Relaxed structures: Fd-3m MgAl2O4(111) on R-3m MgB9N(0001)

2 cells of MgAl2O4(111) on 2 of MgB9N(0001), with [1-10] along [1-210]; the film is strained by −3.9% and −3.9% in the plane and +1.9% along its normal. The learned potential PET-MAD placed the film on the substrate, for up to three pairs of terminations. DFT then relaxed up to 6 Å on each side of the interface, with the rest of the substrate held and the rest of the film rigid, and the same atoms of each slab alone.

The slab of R-3m MgB9N(0001) alone (108 B, 12 Mg and 12 N atoms), relaxed in r2SCAN+rVV10:
132
Lattice="5.4759 0 0 0 9.4845 0 0 0 32" pbc="T T F"
Mg 5.45 0.011 6.716
Mg 2.712 4.754 6.716
B 2.739 0.655 6.825
B 1.937 2.05 6.824
B 3.545 2.05 6.812
B 0.001 5.397 6.825
B 0.807 6.793 6.812
B 4.675 6.793 6.824
B 0.871 2.66 7.965
B 4.604 2.657 7.964
B 0 4.17 7.964
B 1.866 7.399 7.964
B 3.608 7.402 7.965
B 2.738 8.912 7.964
N 0.001 0 8.781
N 2.739 4.742 8.781
B 0.001 1.488 9.052
B 1.45 3.998 9.053
B 4.028 3.998 9.05
B 2.739 6.231 9.052
B 1.29 8.74 9.05
B 4.188 8.74 9.053
B 2.738 0.099 9.664
B 1.456 2.321 9.664
B 4.023 2.322 9.664
B 0 4.841 9.664
B 1.285 7.064 9.664
B 4.194 7.063 9.664
N 2.739 1.581 10.012
N 0.001 6.323 10.012
B 0.001 2.143 10.714
B 0.884 3.672 10.714
B 4.594 3.671 10.714
B 2.739 6.886 10.714
B 1.856 8.414 10.714
B 3.622 8.414 10.714
B 0 1.006 11.963
B 1.867 4.239 11.963
B 3.609 4.239 11.963
B 2.738 5.748 11.963
B 0.871 8.981 11.963
B 4.604 8.981 11.963
Mg 2.738 1.581 12.105
Mg 0 6.323 12.105
Mg 0 3.162 13.266
Mg 2.738 7.904 13.266
B 0.871 0.503 13.407
B 4.604 0.503 13.407
B 2.738 3.736 13.407
B 1.867 5.245 13.407
B 3.609 5.245 13.407
B 0 8.478 13.407
B 1.853 1.07 14.662
B 3.623 1.07 14.662
B 2.738 2.603 14.662
B 0.885 5.812 14.662
B 4.591 5.812 14.662
B 0 7.345 14.662
N 0 3.162 15.351
N 2.738 7.904 15.351
B 1.283 2.421 15.691
B 4.193 2.421 15.691
B 0 4.643 15.691
B 1.455 7.163 15.691
B 4.021 7.163 15.691
B 2.738 9.385 15.691
B 1.283 0.741 16.334
B 4.193 0.741 16.334
B 2.738 3.26 16.334
B 1.455 5.483 16.334
B 4.021 5.483 16.334
B 0 8.003 16.334
N 0 0 16.674
N 2.738 4.742 16.674
B 2.738 0.559 17.363
B 1.853 2.092 17.363
B 3.623 2.092 17.363
B 0 5.301 17.363
B 0.885 6.834 17.363
B 4.591 6.834 17.363
B 0.871 2.658 18.618
B 4.604 2.658 18.618
B 0 4.168 18.618
B 1.867 7.401 18.618
B 3.609 7.401 18.618
B 2.738 8.91 18.618
Mg 0 0 18.759
Mg 2.738 4.742 18.759
Mg 2.738 1.581 19.92
Mg 0 6.323 19.92
B 0 2.155 20.062
B 0.871 3.665 20.062
B 4.604 3.665 20.062
B 2.738 6.898 20.062
B 1.867 8.407 20.062
B 3.609 8.407 20.062
B 5.474 1.017 21.313
B 1.857 4.239 21.3
B 3.621 4.237 21.305
B 2.741 5.765 21.316
B 0.885 8.971 21.325
B 4.594 8.972 21.321
N 2.734 1.58 21.996
N 5.475 6.324 22.025
B 1.449 0.841 22.346
B 4.022 0.843 22.334
B 2.738 3.062 22.314
B 1.285 5.587 22.35
B 4.192 5.576 22.364
B 0.006 7.808 22.372
B 1.276 3.905 22.942
B 5.465 1.687 22.988
B 4.185 3.89 22.97
B 2.741 6.415 22.977
B 1.458 8.646 23.005
B 4.024 8.642 23
N 5.471 3.166 23.272
N 2.743 7.897 23.299
B 0.901 0.538 24.027
B 4.576 0.525 24.036
B 2.725 3.698 24.002
B 1.857 5.251 24.047
B 3.624 5.219 24.067
B 0.014 8.483 24.079
B 3.28 0.834 25.02
B 2.402 2.414 24.982
B 4.673 5.849 25.245
B 0.827 5.894 25.236
B 5.458 7.266 25.224
Mg 0.268 3.655 25.265
Mg 2.735 7.438 25.342
B 1.817 1.076 25.464

The strained slab of Fd-3m MgAl2O4(111) alone (32 Al, 16 Mg and 64 O atoms), relaxed in r2SCAN+rVV10:
112
Lattice="5.4759 0 0 0 9.4845 0 0 0 32" pbc="T T F"
Al 0.002 6.338 6.76
Mg 0.002 0.145 7.05
Mg 2.74 4.597 7.08
O 1.283 5.606 7.604
O 4.197 5.606 7.604
O 0.002 7.822 7.59
O 1.46 0.819 7.847
O 4.019 0.819 7.847
O 2.74 3.023 7.869
O 0.002 3.182 7.871
O 2.739 7.885 7.883
Al 2.74 0.022 8.817
Al 1.376 2.345 8.822
Al 4.104 2.345 8.822
Al 0.002 4.641 8.901
Al 1.432 7.166 8.883
Al 4.047 7.165 8.882
O 0.002 6.325 9.695
O 2.74 1.562 9.88
O 0.002 1.765 10.02
O 1.233 3.903 10.018
O 4.247 3.903 10.019
O 2.74 6.434 9.985
O 1.491 8.585 10.027
O 3.988 8.585 10.026
Mg 0.001 0.036 10.727
Mg 2.739 4.707 10.756
Al 0.002 3.15 11.257
Al 2.74 7.914 11.273
Mg 0.001 6.319 11.721
Mg 2.739 1.58 11.771
O 1.237 2.447 12.5
O 4.243 2.444 12.5
O 0.004 4.586 12.5
O 1.505 7.186 12.5
O 3.974 7.189 12.5
O 2.742 9.328 12.5
O 2.742 4.739 12.649
O 0.004 9.482 12.649
Al 0.002 1.578 13.629
Al 1.372 3.95 13.629
Al 4.11 3.949 13.628
Al 2.74 6.32 13.629
Al 1.372 8.691 13.628
Al 4.11 8.692 13.629
O 0.002 3.159 14.607
O 2.74 7.902 14.607
O 1.238 0.712 14.755
O 4.245 0.709 14.757
O 2.739 3.312 14.755
O 1.507 5.451 14.757
O 3.976 5.455 14.755
O 0.002 8.055 14.755
Mg 2.742 1.578 15.479
Mg 0.004 6.32 15.479
Al 2.741 4.739 16
Al 0.003 9.482 16
Mg 0.001 3.159 16.521
Mg 2.739 7.901 16.521
O 0.004 1.424 17.244
O 1.505 4.024 17.244
O 3.974 4.027 17.243
O 2.742 6.167 17.244
O 1.237 8.77 17.243
O 4.243 8.767 17.244
O 2.742 1.578 17.392
O 0.004 6.32 17.392
Al 1.372 0.788 18.372
Al 4.11 0.787 18.371
Al 2.74 3.159 18.372
Al 1.372 5.53 18.371
Al 4.11 5.53 18.372
Al 0.002 7.901 18.372
O 2.74 4.74 19.35
O 0.002 9.482 19.35
O 2.739 0.151 19.499
O 1.507 2.29 19.501
O 3.976 2.293 19.498
O 0.002 4.893 19.499
O 1.238 7.035 19.498
O 4.245 7.032 19.501
Mg 0.004 3.156 20.253
Mg 2.742 7.902 20.309
Al 0.004 6.308 20.747
Al 2.742 1.582 20.76
Mg 0.004 0.033 21.257
Mg 2.741 4.697 21.296
O 1.517 0.827 21.957
O 3.966 0.829 21.956
O 2.741 2.964 21.958
O 1.252 5.645 21.955
O 4.23 5.646 21.956
O 0.004 7.785 22.002
O 0.004 3.183 22.12
O 2.743 7.899 22.294
Al 2.742 0.097 23.098
Al 1.317 7.055 23.12
Al 4.167 7.055 23.12
Al 1.369 2.407 23.19
Al 4.114 2.407 23.189
Al 0.003 4.704 23.217
O 2.741 1.559 24.11
O 0.002 1.684 24.082
O 1.292 3.923 24.14
O 4.191 3.922 24.139
O 0.004 6.341 24.105
O 2.742 6.41 24.406
O 1.47 8.614 24.393
O 4.017 8.615 24.393
Mg 0.004 0.135 24.902
Mg 2.741 4.594 24.923
Al 2.744 7.886 25.271
